Relaxed structures: P63/mmc Mg(0001) on Pnma Ir3Si4(100)

15 cells of Mg(0001) on 6 of Ir3Si4(100), with [11-20] along [021]; the film is strained by +1.0% and −0.9% in the plane and +0.1% along its normal. The learned potential PET-MAD placed the film on the substrate, for up to three pairs of terminations. DFT then relaxed up to 6 Å on each side of the interface, with the rest of the substrate held and the rest of the film rigid, and the same atoms of each slab alone.

The interface (Ir72Mg75Si96), relaxed in r2SCAN+rVV10:
243
Lattice="7.382 5.7901 0 -7.382 11.5802 0 0 0 43.2" pbc="T T F"
Si -2.772 6.241 6.503
Si 0.919 6.241 6.503
Si 4.61 6.241 6.503
Si -6.463 12.031 6.503
Si -2.772 12.031 6.503
Si 0.919 12.031 6.503
Si -0.926 3.456 7.412
Si 2.765 3.456 7.412
Si -4.617 9.246 7.412
Si -0.926 9.246 7.412
Si 2.765 9.246 7.412
Si -0.926 15.036 7.412
Ir -0.927 5.743 7.986
Ir 2.764 5.743 7.986
Ir 6.455 5.743 7.986
Ir -4.618 11.533 7.986
Ir -0.927 11.533 7.986
Ir 2.764 11.533 7.986
Ir 0.918 2.203 8.062
Ir -2.773 7.993 8.062
Ir 0.918 7.993 8.062
Ir 4.609 7.993 8.062
Ir -2.773 13.783 8.062
Ir 0.918 13.783 8.062
Si -2.772 4.491 8.997
Si 0.918 4.491 8.997
Si 4.609 4.491 8.997
Si -6.464 10.281 8.997
Si -2.772 10.281 8.997
Si 0.919 10.281 8.997
Si -0.926 1.642 9.781
Si -4.617 7.432 9.781
Si -0.926 7.432 9.781
Si 2.765 7.432 9.781
Si -4.617 13.222 9.781
Si -0.926 13.222 9.781
Ir 0.918 2.914 10.843
Ir -0.925 5.169 10.836
Ir 2.766 5.169 10.836
Ir 6.457 5.169 10.836
Ir -2.773 8.704 10.843
Ir 0.918 8.704 10.843
Ir 4.609 8.704 10.843
Ir -4.616 10.959 10.836
Ir -0.925 10.959 10.836
Ir 2.766 10.959 10.836
Ir -2.773 14.494 10.843
Ir 0.918 14.494 10.843
Si -2.77 6.434 11.405
Si 0.921 6.434 11.405
Si 4.612 6.434 11.405
Si -6.461 12.224 11.405
Si -2.77 12.224 11.405
Si 0.921 12.224 11.405
Si -0.923 3.342 12.414
Si 2.768 3.342 12.414
Si -4.614 9.132 12.414
Si -0.923 9.132 12.414
Si 2.768 9.132 12.414
Si -0.923 14.922 12.414
Si -0.923 5.942 13.188
Si 2.768 5.942 13.188
Si 6.459 5.942 13.188
Si -4.614 11.732 13.188
Si -0.923 11.732 13.188
Si 2.768 11.732 13.188
Ir 0.923 1.765 13.533
Ir -2.768 7.555 13.533
Ir 0.923 7.555 13.533
Ir 4.614 7.555 13.533
Ir -2.768 13.345 13.533
Ir 0.923 13.345 13.533
Ir -0.923 4.026 14.717
Ir 2.768 4.026 14.717
Ir -4.614 9.816 14.717
Ir -0.923 9.816 14.717
Ir 2.768 9.816 14.717
Ir -0.923 15.606 14.717
Si -2.768 5.638 15.062
Si 0.923 5.638 15.062
Si 4.614 5.638 15.062
Si -6.459 11.428 15.062
Si -2.768 11.428 15.062
Si 0.923 11.428 15.062
Si 0.923 2.448 15.836
Si -2.768 8.238 15.836
Si 0.923 8.238 15.836
Si 4.614 8.238 15.836
Si -2.768 14.029 15.836
Si 0.923 14.029 15.836
Si -0.923 5.144 16.834
Si 2.768 5.144 16.834
Si 6.459 5.144 16.834
Si -4.614 10.934 16.834
Si -0.923 10.934 16.834
Si 2.768 10.934 16.834
Ir -0.923 2.897 17.447
Ir 2.768 2.897 17.447
Ir -2.768 6.41 17.406
Ir 0.923 6.41 17.406
Ir 4.614 6.41 17.406
Ir -4.614 8.687 17.447
Ir -0.923 8.687 17.447
Ir 2.768 8.687 17.447
Ir -6.459 12.201 17.406
Ir -2.768 12.201 17.406
Ir 0.923 12.201 17.406
Ir -0.923 14.477 17.447
Si 0.923 4.149 18.463
Si 4.614 4.149 18.463
Si -2.768 9.939 18.463
Si 0.923 9.939 18.463
Si 4.614 9.939 18.463
Si 0.923 15.729 18.463
Si 2.772 7.047 19.228
Si 6.463 7.045 19.229
Si -0.935 7.063 19.229
Si -4.624 12.835 19.235
Si -0.938 12.832 19.243
Si 2.753 12.84 19.233
Ir 2.753 3.523 20.243
Ir -2.779 5.792 20.22
Ir 0.907 5.804 20.223
Ir 4.621 5.78 20.24
Ir 0.913 11.564 20.237
Ir -0.926 3.524 20.254
Ir -4.636 9.299 20.285
Ir -0.944 9.326 20.262
Ir 2.781 9.306 20.253
Ir -6.467 11.573 20.258
Ir -2.798 11.58 20.273
Ir -0.928 15.091 20.277
Si 0.915 8.064 20.838
Si 0.912 2.24 20.855
Si -2.777 8.037 20.857
Si 4.622 8.027 20.851
Si -2.79 13.831 20.869
Si 0.909 13.8 20.876
Si -0.927 5.397 21.819
Si 2.753 5.409 21.795
Si 2.775 11.156 21.838
Si 6.472 5.362 21.887
Si -4.633 11.105 21.923
Si -0.948 11.149 21.882
Si -0.931 2.826 22.589
Si 2.717 2.847 22.572
Si -4.62 8.473 22.623
Si -0.927 8.588 22.606
Si 2.818 8.553 22.598
Si -0.921 14.365 22.603
Ir 0.909 1.267 23.004
Ir -2.727 7 22.959
Ir 4.683 7.017 22.979
Ir 0.933 7.089 22.954
Ir 0.859 12.747 22.994
Ir -2.821 12.904 23.038
Ir 2.637 4.762 24.031
Ir -0.987 4.715 24.067
Ir 2.866 10.439 24.063
Ir -0.794 16.199 24.149
Ir -4.634 10.308 24.187
Ir -0.969 10.463 24.158
Si 0.953 9.061 24.344
Si -2.836 15.04 24.342
Si 0.853 3.304 24.427
Si -2.731 8.88 24.433
Si 4.646 8.958 24.492
Si 0.94 14.602 24.462
Mg -4.66 12.925 25.129
Mg -1.284 13.055 25.349
Mg -0.613 1.24 25.431
Mg 0.779 6.354 25.615
Mg 3.876 6.563 25.585
Mg -2.718 6.169 25.67
Mg 1.204 11.741 25.735
Mg -2.943 10.842 26.329
Mg -6.218 10.723 26.418
Mg -4.498 8.393 26.487
Mg -0.612 9.043 26.512
Mg 2.65 9.222 26.537
Mg -0.831 3.933 26.645
Mg 2.665 3.96 26.622
Mg -1.685 15.892 26.671
Mg 0.182 13.83 28.433
Mg -5.364 13.063 28.488
Mg 3.98 6.39 28.719
Mg 1.093 7.647 28.776
Mg -1.423 5.781 28.878
Mg 0.595 10.675 28.874
Mg 3.02 12.5 28.89
Mg -2.035 8.818 29.003
Mg -4.797 9.997 29.043
Mg -2.29 11.928 28.976
Mg -0.922 2.468 29.074
Mg 1.392 4.572 29.092
Mg -2.928 14.909 29.07
Mg -0.35 16.874 29.079
Mg 3.679 9.507 29.152
Mg 0.26 1.191 31.54
Mg 2.72 3.121 31.54
Mg -0.232 4.279 31.54
Mg 5.181 5.051 31.54
Mg -3.185 5.437 31.54
Mg 2.228 6.209 31.54
Mg -0.724 7.367 31.54
Mg 4.689 8.139 31.54
Mg -3.677 8.525 31.54
Mg 1.736 9.297 31.54
Mg -1.217 10.455 31.54
Mg -4.169 11.613 31.54
Mg 1.244 12.385 31.54
Mg -1.709 13.543 31.54
Mg 0.752 15.473 31.54
Mg -0.895 2.594 34.136
Mg 1.565 4.524 34.136
Mg -1.387 5.682 34.136
Mg 4.026 6.454 34.136
Mg -4.34 6.84 34.136
Mg 1.073 7.612 34.136
Mg -1.88 8.77 34.136
Mg 3.534 9.542 34.136
Mg -4.832 9.928 34.136
Mg 0.581 10.7 34.136
Mg -2.372 11.858 34.136
Mg -5.325 13.016 34.136
Mg 0.089 13.788 34.136
Mg -2.864 14.946 34.136
Mg -0.403 16.876 34.136
Mg 0.26 1.192 36.753
Mg 2.72 3.122 36.753
Mg -0.233 4.28 36.753
Mg 5.181 5.052 36.753
Mg -3.185 5.438 36.753
Mg 2.228 6.21 36.753
Mg -0.725 7.368 36.753
Mg 4.689 8.14 36.753
Mg -3.677 8.526 36.753
Mg 1.736 9.298 36.753
Mg -1.217 10.456 36.753
Mg -4.17 11.614 36.753
Mg 1.244 12.386 36.753
Mg -1.709 13.544 36.753
Mg 0.752 15.474 36.753

The strained slab of P63/mmc Mg(0001) alone (Mg75), relaxed in r2SCAN+rVV10:
75
Lattice="7.382 5.7901 0 -7.382 11.5802 0 0 0 24" pbc="T T F"
Mg 0.25 1.242 6.792
Mg 2.71 3.172 6.79
Mg -0.244 4.33 6.788
Mg 5.17 5.103 6.792
Mg -3.195 5.487 6.791
Mg 2.217 6.258 6.788
Mg -0.736 7.418 6.793
Mg 4.677 8.191 6.788
Mg -3.689 8.575 6.792
Mg 1.726 9.346 6.788
Mg -1.23 10.504 6.789
Mg -4.181 11.664 6.79
Mg 1.231 12.436 6.798
Mg -1.719 13.593 6.793
Mg 0.74 15.524 6.791
Mg -0.912 2.627 9.405
Mg 1.549 4.557 9.407
Mg -1.403 5.716 9.408
Mg 4.009 6.488 9.408
Mg -4.356 6.875 9.409
Mg 1.057 7.645 9.406
Mg -1.894 8.803 9.409
Mg 3.517 9.575 9.407
Mg -4.848 9.963 9.408
Mg 0.565 10.735 9.405
Mg -2.386 11.891 9.407
Mg -5.34 13.05 9.409
Mg 0.073 13.825 9.411
Mg -2.88 14.981 9.408
Mg -0.417 16.91 9.408
Mg 0.247 1.24 11.999
Mg 2.708 3.17 11.999
Mg -0.245 4.328 11.999
Mg 5.168 5.1 11.999
Mg -3.198 5.486 11.999
Mg 2.216 6.258 11.999
Mg -0.737 7.416 11.999
Mg 4.676 8.188 11.999
Mg -3.69 8.574 11.999
Mg 1.723 9.346 11.999
Mg -1.229 10.504 11.999
Mg -4.182 11.662 11.999
Mg 1.231 12.434 11.999
Mg -1.721 13.592 11.999
Mg 0.739 15.522 11.999
Mg -0.908 2.643 14.596
Mg 1.553 4.573 14.596
Mg -1.4 5.731 14.596
Mg 4.013 6.503 14.596
Mg -4.353 6.889 14.596
Mg 1.06 7.661 14.596
Mg -1.893 8.819 14.596
Mg 3.521 9.591 14.596
Mg -4.845 9.977 14.596
Mg 0.568 10.749 14.596
Mg -2.385 11.907 14.596
Mg -5.337 13.065 14.596
Mg 0.076 13.837 14.596
Mg -2.877 14.995 14.596
Mg -0.416 16.925 14.596
Mg 0.247 1.241 17.212
Mg 2.708 3.171 17.212
Mg -0.245 4.329 17.212
Mg 5.168 5.101 17.212
Mg -3.198 5.487 17.212
Mg 2.215 6.259 17.212
Mg -0.738 7.417 17.212
Mg 4.676 8.189 17.212
Mg -3.69 8.575 17.212
Mg 1.723 9.347 17.212
Mg -1.23 10.505 17.212
Mg -4.182 11.663 17.212
Mg 1.231 12.435 17.212
Mg -1.722 13.593 17.212
Mg 0.739 15.523 17.212

The interface (Ir72Mg75Si96), relaxed in r2SCAN+rVV10:
243
Lattice="7.382 5.7901 0 -7.382 11.5802 0 0 0 43.2" pbc="T T F"
Si -0.928 1.752 6.664
Si -4.619 7.542 6.664
Si -0.928 7.542 6.664
Si 2.763 7.542 6.664
Si -4.619 13.332 6.664
Si -0.928 13.332 6.664
Ir -0.931 5.164 7.548
Ir 2.76 5.164 7.548
Ir 6.451 5.164 7.548
Ir -4.622 10.954 7.548
Ir -0.931 10.954 7.548
Ir 2.76 10.954 7.548
Ir 0.917 2.943 7.596
Ir -2.774 8.733 7.596
Ir 0.917 8.733 7.596
Ir 4.608 8.733 7.596
Ir -2.774 14.523 7.596
Ir 0.917 14.523 7.596
Si -2.776 6.416 7.989
Si 0.915 6.416 7.989
Si 4.606 6.416 7.989
Si -6.467 12.206 7.989
Si -2.776 12.206 7.989
Si 0.915 12.206 7.989
Si -0.926 3.32 9.121
Si 2.765 3.32 9.121
Si -4.617 9.11 9.121
Si -0.926 9.11 9.121
Si 2.765 9.11 9.121
Si -0.926 14.9 9.121
Si -0.925 5.943 9.834
Si 2.766 5.943 9.834
Si 6.457 5.943 9.834
Si -4.616 11.733 9.834
Si -0.925 11.733 9.834
Si 2.766 11.733 9.834
Ir 0.921 1.72 10.224
Ir -2.77 7.51 10.224
Ir 0.921 7.51 10.224
Ir 4.612 7.51 10.224
Ir -2.77 13.3 10.224
Ir 0.921 13.3 10.224
Ir -0.924 4.027 11.399
Ir 2.767 4.027 11.399
Ir -4.615 9.817 11.399
Ir -0.924 9.817 11.399
Ir 2.767 9.817 11.399
Ir -0.924 15.607 11.399
Si -2.768 5.638 11.744
Si 0.923 5.638 11.744
Si 4.614 5.638 11.744
Si -6.459 11.428 11.744
Si -2.768 11.428 11.744
Si 0.923 11.428 11.744
Si 0.923 2.448 12.519
Si -2.768 8.238 12.519
Si 0.923 8.238 12.519
Si 4.614 8.238 12.519
Si -2.768 14.029 12.519
Si 0.923 14.029 12.519
Si -0.923 5.144 13.516
Si 2.768 5.144 13.516
Si 6.459 5.144 13.516
Si -4.614 10.934 13.516
Si -0.923 10.934 13.516
Si 2.768 10.934 13.516
Ir -0.923 2.897 14.129
Ir 2.768 2.897 14.129
Ir -2.768 6.41 14.089
Ir 0.923 6.41 14.089
Ir 4.614 6.41 14.089
Ir -4.614 8.687 14.129
Ir -0.923 8.687 14.129
Ir 2.768 8.687 14.129
Ir -6.459 12.201 14.089
Ir -2.768 12.201 14.089
Ir 0.923 12.201 14.089
Ir -0.923 14.477 14.129
Si 0.923 4.149 15.145
Si 4.614 4.149 15.145
Si -2.768 9.939 15.145
Si 0.923 9.939 15.145
Si 4.614 9.939 15.145
Si 0.923 15.729 15.145
Si -0.923 7.044 15.899
Si 2.768 7.044 15.899
Si 6.459 7.044 15.899
Si -4.614 12.834 15.899
Si -0.923 12.834 15.899
Si 2.768 12.834 15.899
Ir -2.768 5.792 16.914
Ir 0.923 5.792 16.914
Ir 4.614 5.792 16.914
Ir -6.459 11.582 16.914
Ir -2.768 11.582 16.914
Ir 0.923 11.582 16.914
Ir -0.923 3.515 16.955
Ir 2.768 3.515 16.955
Ir -4.614 9.306 16.955
Ir -0.923 9.306 16.955
Ir 2.768 9.306 16.955
Ir -0.923 15.096 16.955
Si 0.923 2.249 17.527
Si -2.768 8.039 17.527
Si 0.923 8.039 17.527
Si 4.614 8.039 17.527
Si -2.768 13.829 17.527
Si 0.923 13.829 17.527
Si -0.923 5.343 18.525
Si 2.768 5.343 18.525
Si 6.459 5.343 18.525
Si -4.614 11.134 18.525
Si -0.923 11.133 18.525
Si 2.768 11.134 18.525
Si -0.92 2.739 19.297
Si 2.779 2.724 19.282
Si -4.612 8.533 19.306
Si -0.937 8.532 19.303
Si 2.759 8.527 19.305
Si -0.901 14.316 19.309
Ir 0.926 1.122 19.64
Ir 0.903 6.925 19.638
Ir 4.625 6.917 19.614
Ir -2.745 12.706 19.646
Ir -2.775 6.928 19.674
Ir 0.937 12.721 19.679
Ir 2.791 4.63 20.75
Ir -0.929 4.65 20.841
Ir -4.608 10.414 20.823
Ir -0.949 10.415 20.834
Ir 2.761 10.449 20.837
Ir -0.9 16.221 20.847
Si 0.926 3.067 21.142
Si -2.78 8.829 21.221
Si 4.613 8.847 21.152
Si 0.907 8.856 21.17
Si -2.742 14.631 21.163
Si 0.944 14.628 21.225
Si 0.812 6.229 21.937
Si 4.684 6.169 21.867
Si -6.451 12.038 21.946
Si -2.775 6.253 22.008
Si -2.735 12.034 21.962
Si 0.988 12.053 22.031
Si 2.794 3.572 22.88
Si -0.909 3.465 22.997
Si -4.592 9.338 23.032
Si -0.93 9.306 23.004
Si 2.776 9.287 22.963
Si -0.917 15.117 23.051
Ir 2.763 5.861 23.314
Ir 4.596 7.974 23.421
Ir 1.003 2.318 23.492
Ir 0.937 8.045 23.505
Ir -4.601 11.622 23.507
Ir -2.812 13.889 23.528
Ir 6.492 5.827 23.608
Ir -0.897 11.612 23.594
Ir 0.953 13.889 23.614
Ir -0.994 5.73 23.69
Ir -2.765 8.079 23.655
Ir 2.854 11.497 23.7
Si 1.013 4.608 24.304
Si 4.551 4.652 24.348
Si 0.885 10.293 24.409
Si -6.426 10.399 24.443
Si -2.756 10.388 24.406
Si 4.658 10.05 24.495
Mg -1.245 13.612 25.682
Mg -0.471 7.724 25.753
Mg 0.576 1.169 25.914
Mg 2.914 3.176 25.91
Mg 2.488 6.389 25.924
Mg 1.576 12.461 25.947
Mg -2.929 6.197 26.034
Mg 5.121 7.995 26.198
Mg -3.942 11.887 26.172
Mg 2.411 9.408 26.277
Mg -0.367 4.649 26.413
Mg -3.384 8.882 26.429
Mg -0.921 10.774 26.384
Mg 5.813 5.074 26.504
Mg 1.057 15.222 26.781
Mg -3.117 13.529 28.625
Mg 1.26 3.065 28.666
Mg 3.696 4.984 28.696
Mg 0.804 6.184 28.722
Mg -2.035 7.324 28.74
Mg 0.333 9.288 28.733
Mg -0.113 12.452 28.712
Mg 6.242 6.943 28.822
Mg 3.264 8.02 28.774
Mg 2.789 11.174 28.767
Mg -5.603 11.572 28.789
Mg -1.767 4.197 28.853
Mg -2.621 10.48 28.867
Mg -4.936 8.383 28.956
Mg -0.742 15.407 28.994
Mg 0.642 1.38 31.374
Mg 3.103 3.31 31.374
Mg 0.15 4.468 31.374
Mg 5.564 5.24 31.374
Mg -2.803 5.626 31.374
Mg 2.611 6.398 31.374
Mg -0.342 7.556 31.374
Mg 5.071 8.328 31.374
Mg -3.295 8.714 31.374
Mg 2.119 9.486 31.374
Mg -6.248 9.872 31.374
Mg -0.834 10.644 31.374
Mg -3.787 11.802 31.374
Mg 1.627 12.574 31.374
Mg -1.326 13.732 31.374
Mg 1.305 3.065 33.97
Mg -1.647 4.223 33.97
Mg 3.766 4.995 33.97
Mg 0.813 6.153 33.97
Mg 6.227 6.925 33.97
Mg -2.14 7.311 33.97
Mg 3.274 8.083 33.97
Mg -5.093 8.469 33.97
Mg 0.321 9.241 33.97
Mg -2.632 10.399 33.97
Mg 2.782 11.171 33.97
Mg -5.585 11.557 33.97
Mg -0.171 12.329 33.97
Mg -3.124 13.487 33.97
Mg -0.663 15.417 33.97
Mg 0.642 1.379 36.587
Mg 3.103 3.309 36.587
Mg 0.15 4.467 36.587
Mg 5.564 5.239 36.587
Mg -2.803 5.625 36.587
Mg 2.611 6.397 36.587
Mg -0.342 7.555 36.587
Mg 5.072 8.327 36.587
Mg -3.295 8.713 36.587
Mg 2.119 9.485 36.587
Mg -6.247 9.871 36.587
Mg -0.834 10.643 36.587
Mg -3.787 11.801 36.587
Mg 1.627 12.573 36.587
Mg -1.326 13.731 36.587

The interface (Ir72Mg75Si96), relaxed in r2SCAN+rVV10:
243
Lattice="7.382 5.7901 0 -7.382 11.5802 0 0 0 43.2" pbc="T T F"
Si -0.922 2.576 6.614
Si 2.769 2.576 6.614
Si -4.613 8.366 6.614
Si -0.922 8.366 6.614
Si 2.769 8.366 6.614
Si -0.922 14.157 6.614
Ir 0.922 1.188 6.953
Ir -2.769 6.978 6.953
Ir 0.922 6.978 6.953
Ir 4.613 6.978 6.953
Ir -2.769 12.768 6.953
Ir 0.922 12.768 6.953
Ir -0.924 4.546 8.008
Ir 2.767 4.546 8.008
Ir -4.615 10.336 8.008
Ir -0.924 10.336 8.008
Ir 2.767 10.336 8.008
Ir -0.924 16.126 8.008
Si 0.922 3.057 8.347
Si -2.769 8.847 8.347
Si 0.922 8.847 8.347
Si 4.613 8.847 8.347
Si -2.769 14.637 8.347
Si 0.922 14.637 8.347
Si -2.767 6.178 9.117
Si 0.924 6.178 9.117
Si 4.615 6.178 9.117
Si -6.458 11.968 9.117
Si -2.767 11.968 9.117
Si 0.924 11.968 9.117
Si -0.921 3.535 10.116
Si 2.769 3.535 10.116
Si -4.612 9.325 10.116
Si -0.921 9.325 10.116
Si 2.77 9.325 10.116
Si -0.921 15.115 10.116
Ir 0.922 2.257 10.7
Ir -0.925 5.8 10.739
Ir 2.766 5.8 10.739
Ir 6.457 5.8 10.739
Ir -2.769 8.047 10.7
Ir 0.922 8.047 10.7
Ir 4.613 8.047 10.7
Ir -4.616 11.59 10.739
Ir -0.925 11.59 10.739
Ir 2.766 11.59 10.739
Ir -2.769 13.837 10.7
Ir 0.922 13.837 10.7
Si -2.768 4.536 11.744
Si 0.923 4.536 11.744
Si 4.614 4.536 11.744
Si -6.459 10.326 11.744
Si -2.768 10.326 11.744
Si 0.923 10.326 11.744
Si -0.923 1.641 12.498
Si -4.614 7.431 12.498
Si -0.923 7.431 12.498
Si 2.768 7.431 12.498
Si -4.614 13.221 12.498
Si -0.923 13.221 12.498
Ir 0.923 2.893 13.514
Ir -2.768 8.683 13.514
Ir 0.923 8.683 13.514
Ir 4.614 8.683 13.514
Ir -2.768 14.474 13.514
Ir 0.923 14.474 13.514
Ir -0.923 5.17 13.554
Ir 2.768 5.17 13.554
Ir 6.459 5.17 13.554
Ir -4.614 10.96 13.554
Ir -0.923 10.96 13.554
Ir 2.768 10.96 13.554
Si -2.768 6.436 14.127
Si 0.923 6.436 14.127
Si 4.614 6.436 14.127
Si -6.459 12.227 14.127
Si -2.768 12.227 14.127
Si 0.923 12.227 14.127
Si -0.923 3.342 15.124
Si 2.768 3.342 15.124
Si -4.614 9.132 15.124
Si -0.923 9.132 15.124
Si 2.768 9.132 15.124
Si -0.923 14.922 15.124
Si -0.923 5.942 15.899
Si 2.768 5.942 15.899
Si 6.459 5.942 15.899
Si -4.614 11.732 15.899
Si -0.923 11.732 15.899
Si 2.768 11.732 15.899
Ir 0.923 1.765 16.243
Ir -2.768 7.555 16.243
Ir 0.923 7.555 16.243
Ir 4.614 7.555 16.243
Ir -2.768 13.345 16.243
Ir 0.923 13.345 16.243
Ir -0.923 4.026 17.428
Ir 2.768 4.026 17.428
Ir -4.614 9.816 17.428
Ir -0.923 9.816 17.428
Ir 2.768 9.816 17.428
Ir -0.923 15.606 17.428
Si -2.768 5.638 17.773
Si 0.923 5.638 17.773
Si 4.614 5.638 17.773
Si -6.459 11.428 17.773
Si -2.768 11.428 17.773
Si 0.923 11.428 17.773
Si 0.923 2.448 18.547
Si -2.768 8.238 18.547
Si 0.923 8.238 18.547
Si 4.614 8.238 18.547
Si -2.768 14.029 18.547
Si 0.923 14.029 18.547
Si 2.766 5.145 19.554
Si -0.929 5.151 19.562
Si 6.459 5.15 19.554
Si -4.609 10.939 19.559
Si -0.921 10.938 19.562
Si 2.772 10.938 19.561
Ir -0.931 2.896 20.141
Ir 2.775 2.886 20.122
Ir -2.771 6.413 20.13
Ir 0.922 6.412 20.094
Ir 4.61 6.411 20.104
Ir -4.602 8.688 20.143
Ir 2.773 8.684 20.145
Ir -6.458 12.2 20.1
Ir -2.766 12.199 20.118
Ir 0.926 12.202 20.096
Ir -0.922 14.469 20.114
Ir -0.932 8.688 20.16
Si 0.918 4.126 21.175
Si 4.612 4.139 21.18
Si 0.929 9.927 21.187
Si 4.605 9.947 21.216
Si -2.759 9.953 21.221
Si 0.927 15.721 21.178
Si -0.957 7.136 22.006
Si 2.748 7.109 21.977
Si 6.434 7.121 21.977
Si -4.592 12.897 21.972
Si -0.887 12.929 21.972
Si 2.789 12.95 22.012
Ir -0.964 3.565 22.934
Ir 2.757 3.556 22.891
Ir 0.894 5.83 22.888
Ir 4.586 5.842 22.921
Ir 2.756 9.329 22.948
Ir -4.597 9.407 22.928
Ir -6.481 11.637 22.912
Ir 0.954 11.644 22.891
Ir -0.924 15.163 22.878
Ir -2.786 5.852 22.991
Ir -0.939 9.382 22.973
Ir -2.706 11.665 22.972
Si 0.884 2.308 23.69
Si 0.861 8.08 23.7
Si 4.597 8.077 23.75
Si -2.724 13.929 23.728
Si -2.795 8.139 23.8
Si 0.929 13.932 23.75
Si -4.614 11.337 24.341
Si -0.899 5.413 24.419
Si 2.725 5.384 24.396
Si 6.441 5.376 24.374
Si 2.726 11.184 24.425
Si -0.776 11.28 24.461
Mg 2.743 2.676 25.584
Mg -4.697 9.134 25.741
Mg -0.983 8.988 25.827
Mg 2.308 8.139 25.888
Mg 4.623 9.775 25.983
Mg 0.017 3.267 26.107
Mg -2.708 12.031 26.12
Mg -3.046 6.81 26.233
Mg 5.135 6.8 26.228
Mg -6.51 11.861 26.181
Mg -2.061 15.362 26.217
Mg 0.112 13.52 26.303
Mg 1.372 10.965 26.612
Mg -0.03 6.314 26.674
Mg 2.692 5.271 26.949
Mg 0.104 15.514 28.717
Mg -0.435 1.269 28.841
Mg 2.014 3.092 28.814
Mg 3.874 8.086 28.756
Mg -4.468 8.442 28.791
Mg -1.941 10.445 28.753
Mg -4.794 11.586 28.799
Mg -2.355 13.551 28.79
Mg -1.036 4.282 28.855
Mg -1.583 7.385 28.944
Mg 0.918 9.18 28.861
Mg 3.436 11.133 28.905
Mg 4.593 5.062 29.029
Mg 0.495 12.343 29.06
Mg 1.41 6.219 29.196
Mg 0.182 2.875 31.483
Mg 2.643 4.805 31.483
Mg -0.31 5.963 31.483
Mg 5.103 6.735 31.483
Mg -3.263 7.121 31.483
Mg 2.15 7.893 31.483
Mg -0.802 9.051 31.483
Mg 4.611 9.823 31.483
Mg -3.755 10.209 31.483
Mg 1.658 10.981 31.483
Mg -6.708 11.367 31.483
Mg -1.295 12.139 31.483
Mg -4.247 13.297 31.483
Mg 1.166 14.069 31.483
Mg -1.787 15.227 31.483
Mg -0.481 1.19 34.079
Mg 1.979 3.12 34.079
Mg -0.973 4.278 34.079
Mg 4.44 5.05 34.079
Mg 1.487 6.208 34.079
Mg -1.466 7.366 34.079
Mg 3.948 8.138 34.079
Mg -4.418 8.524 34.079
Mg 0.995 9.296 34.079
Mg -1.958 10.454 34.079
Mg 3.456 11.226 34.079
Mg -4.91 11.612 34.079
Mg 0.503 12.384 34.079
Mg -2.45 13.542 34.079
Mg 0.011 15.472 34.079
Mg 0.182 2.876 36.696
Mg 2.642 4.806 36.696
Mg -0.311 5.964 36.696
Mg 5.103 6.736 36.696
Mg -3.263 7.122 36.696
Mg 2.15 7.894 36.696
Mg -0.803 9.052 36.696
Mg 4.611 9.824 36.696
Mg -3.756 10.21 36.696
Mg 1.658 10.982 36.696
Mg -6.708 11.368 36.696
Mg -1.295 12.14 36.696
Mg -4.248 13.298 36.696
Mg 1.166 14.07 36.696
Mg -1.787 15.228 36.696
